Relaxed structures: Cmcm Hf3AlN(021) on R-3c InBO3(10-11)

3 cells of Hf3AlN(021) on 4 of InBO3(10-11), with [100] along [1-210]; the film is strained by +1.7% and −2.1% in the plane and +0.4% along its normal. The learned potential PET-MAD placed the film on the substrate, for up to three pairs of terminations. DFT then relaxed up to 6 Å on each side of the interface, with the rest of the substrate held and the rest of the film rigid, and the same atoms of each slab alone.

The interface (18 Al, 36 B, 54 Hf, 36 In, 18 N and 108 O atoms), relaxed in r2SCAN+rVV10:
270
Lattice="-9.679 0 0 -4.8395 -10.667 0 0 0 46.08" pbc="T T F"
O -11.49 -6.71 6.946
O -6.65 -6.71 6.946
O -13.599 -9.422 7.421
O -8.76 -9.422 7.421
In -9.723 -7.614 7.412
In -4.883 -7.614 7.412
O -10.886 -10.535 7.697
O -6.047 -10.535 7.697
B -12.073 -6.063 7.993
B -7.234 -6.063 7.993
O -8.628 -5.91 7.96
O -3.788 -5.91 7.96
B -9.623 -10.366 8.072
B -4.783 -10.366 8.072
O -8.005 -3.203 8.948
O -3.166 -3.203 8.948
In -12.134 -9.755 9.133
In -7.294 -9.755 9.133
O -11.385 -5.635 9.124
O -6.546 -5.635 9.124
O -10.555 -8.277 9.213
O -5.716 -8.277 9.213
In -9.657 -4.37 9.205
In -4.818 -4.37 9.205
O -9.027 -0.283 9.19
O -4.188 -0.283 9.19
B -7.332 -2.809 10.043
B -2.493 -2.809 10.043
O -10.777 -2.75 10.024
O -5.938 -2.75 10.024
O -13.201 -8.03 10.102
O -8.361 -8.03 10.102
B -9.726 -8.024 10.261
B -4.886 -8.024 10.261
O -11.389 -10.525 11.006
O -6.55 -10.525 11.006
O -8.983 -5.242 11.024
O -4.144 -5.242 11.024
In -12.092 -6.492 11.143
In -7.252 -6.492 11.143
In -9.687 -1.195 11.076
In -4.848 -1.195 11.076
O -7.962 -2.462 11.245
O -3.123 -2.462 11.245
O -10.338 -7.677 11.427
O -5.498 -7.677 11.427
O -13.472 -10.228 12.122
O -8.632 -10.228 12.122
O -11.048 -4.871 12.122
O -6.209 -4.871 12.122
B -12.096 -10.234 12.157
B -7.256 -10.234 12.157
B -9.674 -4.905 12.168
B -4.835 -4.905 12.168
O -12.788 -7.332 13.029
O -7.948 -7.332 13.029
O -10.368 -1.998 13.029
O -5.529 -1.998 13.029
In -9.679 -8.627 13.17
In -4.84 -8.627 13.17
In -7.259 -3.293 13.17
In -2.42 -3.293 13.17
O -11.41 -9.922 13.31
O -6.57 -9.922 13.31
O -8.99 -4.589 13.31
O -4.151 -4.589 13.31
B -12.099 -7.019 14.181
O -10.721 -7.019 14.181
B -7.259 -7.019 14.181
O -5.881 -7.019 14.181
B -9.679 -1.686 14.181
O -8.301 -1.686 14.181
B -4.84 -1.686 14.181
O -3.462 -1.686 14.181
O -13.83 -9.45 15.052
O -8.99 -9.45 15.052
O -11.41 -4.116 15.052
O -6.57 -4.116 15.052
In -9.679 -5.411 15.192
In -4.84 -5.411 15.192
In -7.259 -0.078 15.192
In -2.42 -0.078 15.192
O -7.948 -6.707 15.332
O -3.109 -6.707 15.332
O -5.529 -1.373 15.332
O -0.689 -1.373 15.332
O -11.057 -9.137 16.203
B -9.679 -9.137 16.203
O -6.217 -9.137 16.203
B -4.84 -9.137 16.203
O -8.637 -3.804 16.203
B -7.259 -3.804 16.203
O -3.798 -3.804 16.203
B -2.42 -3.804 16.203
O -10.368 -6.234 17.074
O -5.529 -6.234 17.074
O -7.948 -0.9 17.074
O -3.109 -0.9 17.074
In -12.099 -7.529 17.214
In -7.259 -7.529 17.214
In -9.679 -2.196 17.214
In -4.84 -2.196 17.214
O -8.99 -8.824 17.355
O -4.151 -8.824 17.355
O -6.57 -3.491 17.355
O -1.731 -3.491 17.355
B -9.679 -5.921 18.226
O -8.301 -5.921 18.226
B -4.84 -5.921 18.226
O -3.462 -5.921 18.226
B -7.259 -0.588 18.226
O -5.881 -0.588 18.226
B -2.42 -0.588 18.226
O -1.042 -0.588 18.226
O -11.41 -8.352 19.096
O -6.57 -8.352 19.096
O -8.99 -3.018 19.096
O -4.151 -3.018 19.096
In -9.679 -9.647 19.237
In -4.84 -9.647 19.237
In -7.259 -4.314 19.237
In -2.42 -4.314 19.237
O -10.368 -5.609 19.377
O -5.529 -5.609 19.377
O -7.948 -0.275 19.377
O -3.109 -0.275 19.377
O -6.224 -2.654 20.229
B -4.849 -2.691 20.244
B -12.075 -8.085 20.284
O -8.617 -8.095 20.278
B -7.241 -8.066 20.258
O -3.775 -8.087 20.272
B -9.68 -2.711 20.252
O -1.376 -2.714 20.293
O -7.969 -5.256 20.992
O -3.111 -5.206 21.031
O -5.499 -10.49 21.148
O -10.305 -10.477 21.178
In -4.83 -6.483 21.219
In -9.674 -6.535 21.257
In -7.243 -1.035 21.254
In -2.443 -1.029 21.261
O -11.383 -7.827 21.449
O -6.542 -7.764 21.398
O -8.96 -2.403 21.399
O -4.161 -2.379 21.408
O -5.864 -4.769 22.004
B -7.231 -4.877 22.08
B -2.429 -4.912 22.165
B -4.855 -10.179 22.345
O -10.742 -5.019 22.273
O -13.147 -10.211 22.376
B -9.684 -10.157 22.391
O -8.294 -10.153 22.433
O -3.913 -7.251 23.118
O -1.873 -1.881 23.124
O -7.901 -4.595 23.229
O -6.755 -1.91 23.183
O -8.894 -7.353 23.268
O -3.11 -4.518 23.296
In -9.56 -3.205 23.265
In -4.864 -3.194 23.264
In -7.102 -8.522 23.353
O -10.401 -9.922 23.523
O -5.53 -9.855 23.477
In -12.059 -8.673 23.461
O -6.04 -6.666 23.914
B -4.708 -6.811 24.127
B -2.355 -1.704 24.343
B -7.145 -1.609 24.425
B -9.319 -6.927 24.486
O -10.697 -6.846 24.759
In -11.326 -4.723 24.792
O -3.67 -1.666 24.783
In -6.557 -4.803 24.863
O -8.448 -1.49 24.901
O -8.387 -6.464 25.435
O -4.196 -6.456 25.37
O -1.475 -1.75 25.462
O -6.246 -1.355 25.479
N -12.571 -8.87 25.699
N -6.23 -8.681 25.902
N -9.379 -8.881 25.995
Hf -4.623 -0.167 26.245
Hf -6.156 -10.604 26.503
Hf -7.768 -0.089 26.478
Hf -11.008 -7.957 26.742
Al -4.265 -5.191 26.742
Hf -9.467 -2.645 26.663
Hf -4.513 -8.012 26.844
Al -8.263 -5.189 26.87
Hf -2.936 -2.697 26.917
Hf -7.824 -8.008 26.966
Hf -6.188 -3.037 27.09
Al -11.004 -4.946 27.306
N -4.6 -1.721 27.939
N -7.813 -1.786 27.956
N -1.328 -1.69 28.066
Hf -6.207 -5.878 28.935
Hf -9.401 -0.593 29.049
Hf -6.18 -0.615 29.048
Hf -2.985 -0.562 29.019
Hf -3.001 -6.014 29.1
Al -12.597 -8.873 29.196
Al -6.171 -8.848 29.244
Hf -9.427 -6.041 29.151
Al -9.481 -8.89 29.259
Hf -11.036 -3.308 29.643
Hf -7.823 -3.313 29.641
Hf -4.589 -3.313 29.66
N -4.609 -5.462 30.45
N -11.054 -5.48 30.51
N -7.791 -5.47 30.459
Hf -11.041 -7.607 31.249
Hf -7.814 -7.607 31.249
Hf -4.588 -7.607 31.249
Al -9.428 -2.045 31.601
Al -6.201 -2.045 31.601
Al -2.975 -2.045 31.601
Hf -12.654 -10.35 31.792
Hf -9.428 -10.35 31.792
Hf -6.201 -10.35 31.792
Hf -9.427 -4.966 31.866
Hf -6.201 -4.966 31.866
Hf -2.975 -4.966 31.866
N -11.041 -9.253 32.835
N -7.814 -9.253 32.835
N -4.588 -9.253 32.835
Hf -7.815 -2.87 33.805
Hf -4.588 -2.87 33.805
Hf -1.362 -2.87 33.805
Hf -12.654 -8.154 33.878
Hf -9.428 -8.154 33.878
Hf -6.201 -8.154 33.878
Al -11.041 -5.792 34.07
Al -7.814 -5.792 34.07
Al -4.588 -5.792 34.07
Hf -9.426 -0.229 34.44
Hf -6.2 -0.229 34.44
Hf -2.973 -0.229 34.44
N -9.427 -2.369 35.242
N -6.2 -2.369 35.242
N -2.974 -2.369 35.242
Hf -9.427 -4.5 36.066
Hf -6.2 -4.5 36.066
Hf -2.974 -4.5 36.066
Al -12.651 -9.595 36.405
Al -9.424 -9.595 36.405
Al -6.198 -9.595 36.405
Hf -11.043 -7.238 36.498
Hf -7.816 -7.238 36.498
Hf -4.59 -7.238 36.498
Hf -7.814 -1.857 36.689
Hf -4.587 -1.857 36.689
Hf -1.361 -1.857 36.689
N -9.429 -6.202 37.554
N -6.203 -6.202 37.554
N -2.976 -6.202 37.554
Hf -14.267 -10.447 38.569
Hf -11.04 -10.447 38.569
Hf -7.814 -10.447 38.569
Hf -11.042 -5.179 38.688
Hf -7.815 -5.179 38.688
Hf -4.589 -5.179 38.688
Al -9.427 -2.787 38.935
Al -6.201 -2.787 38.935
Al -2.974 -2.787 38.935
Hf -12.655 -7.842 39.094
Hf -9.429 -7.842 39.094
Hf -6.202 -7.842 39.094

The strained slab of Cmcm Hf3AlN(021) alone (18 Al, 54 Hf and 18 N atoms), relaxed in r2SCAN+rVV10:
90
Lattice="-9.679 0 0 -4.8395 -10.667 0 0 0 26.88" pbc="T T F"
N -12.643 -8.931 6.882
N -9.417 -8.931 6.882
N -6.19 -8.931 6.882
Hf -7.803 -0.215 7.4
Hf -4.577 -0.215 7.4
Hf -1.35 -0.215 7.4
Al -11.032 -5.155 7.664
Al -7.806 -5.155 7.664
Al -4.58 -5.155 7.664
Hf -11.03 -8.177 7.85
Hf -7.803 -8.177 7.85
Hf -4.577 -8.177 7.851
Hf -9.418 -2.845 7.987
Hf -6.191 -2.845 7.987
Hf -2.965 -2.845 7.987
N -7.805 -1.772 9.017
N -4.578 -1.772 9.017
N -1.352 -1.772 9.017
Hf -9.421 -5.985 9.89
Hf -6.194 -5.985 9.89
Hf -2.968 -5.985 9.89
Hf -9.417 -0.625 10.028
Hf -6.19 -0.625 10.028
Hf -2.964 -0.625 10.028
Al -12.645 -8.934 10.194
Al -9.419 -8.934 10.194
Al -6.192 -8.934 10.194
Hf -11.032 -3.387 10.578
Hf -7.805 -3.387 10.578
Hf -4.579 -3.387 10.578
N -11.032 -5.545 11.339
N -7.806 -5.545 11.339
N -4.58 -5.545 11.339
Hf -11.032 -7.664 12.168
Hf -7.805 -7.664 12.168
Hf -4.579 -7.664 12.168
Al -9.419 -2.102 12.52
Al -6.192 -2.102 12.52
Al -2.966 -2.102 12.52
Hf -12.645 -10.408 12.711
Hf -9.419 -10.408 12.711
Hf -6.192 -10.408 12.711
Hf -9.419 -5.023 12.785
Hf -6.192 -5.023 12.785
Hf -2.966 -5.023 12.785
N -11.032 -9.31 13.755
N -7.806 -9.31 13.755
N -4.579 -9.31 13.755
Hf -7.806 -2.927 14.724
Hf -4.579 -2.927 14.724
Hf -1.353 -2.927 14.724
Hf -12.645 -8.212 14.797
Hf -9.419 -8.212 14.797
Hf -6.192 -8.212 14.797
Al -11.032 -5.849 14.989
Al -7.805 -5.849 14.989
Al -4.579 -5.849 14.989
Hf -9.417 -0.286 15.359
Hf -6.191 -0.286 15.359
Hf -2.965 -0.286 15.359
N -9.418 -2.427 16.161
N -6.192 -2.427 16.161
N -2.965 -2.427 16.161
Hf -9.418 -4.557 16.985
Hf -6.191 -4.557 16.985
Hf -2.965 -4.557 16.985
Al -12.642 -9.653 17.324
Al -9.415 -9.653 17.324
Al -6.189 -9.653 17.324
Hf -11.034 -7.296 17.418
Hf -7.808 -7.296 17.418
Hf -4.581 -7.296 17.418
Hf -7.805 -1.915 17.608
Hf -4.578 -1.915 17.608
Hf -1.352 -1.915 17.608
N -9.42 -6.259 18.473
N -6.194 -6.259 18.473
N -2.968 -6.259 18.473
Hf -14.258 -10.505 19.488
Hf -11.031 -10.505 19.488
Hf -7.805 -10.505 19.488
Hf -11.033 -5.236 19.607
Hf -7.806 -5.236 19.607
Hf -4.58 -5.236 19.607
Al -9.418 -2.844 19.855
Al -6.192 -2.844 19.855
Al -2.966 -2.844 19.855
Hf -12.646 -7.9 20.014
Hf -9.42 -7.9 20.014
Hf -6.194 -7.9 20.014
